Relaxed surfaces of BaNbO3 (Pm-3m)

Miller indices refer to the conventional cell with roughly a = 4.1 Å. A slab's termination, or an adsorbate's site, needn't be the most stable one. Unless it was free, the lattice is the bulk crystal's, which may come from another functional.

A (110) slab (5 Ba, 5 Nb and 15 O atoms), relaxed in r2SCAN:
25
Lattice="4.1002 0 0 0 5.7986 0 0 0 30.2965" pbc="T T F"
O 2.05 1.56 8.18
Ba 0 2.957 9.215
Nb 2.05 0.168 9.364
O 0 5.741 9.382
O 2.05 4.247 10.73
O 2.05 1.314 10.956
O 0 2.884 12.225
Nb 2.05 2.89 12.23
Ba 0 5.765 12.25
O 2.05 1.464 13.729
O 2.05 4.352 13.681
Nb 2.05 0.01 15.148
Ba 0 2.892 15.148
O 0 5.792 15.148
O 2.05 1.464 16.568
O 2.05 4.352 16.615
Ba 0 5.765 18.047
O 0 2.884 18.072
Nb 2.05 2.89 18.066
O 2.05 1.314 19.341
O 2.05 4.247 19.566
Nb 2.05 0.168 20.933
O 0 5.741 20.915
Ba 0 2.957 21.082
O 2.05 1.56 22.116
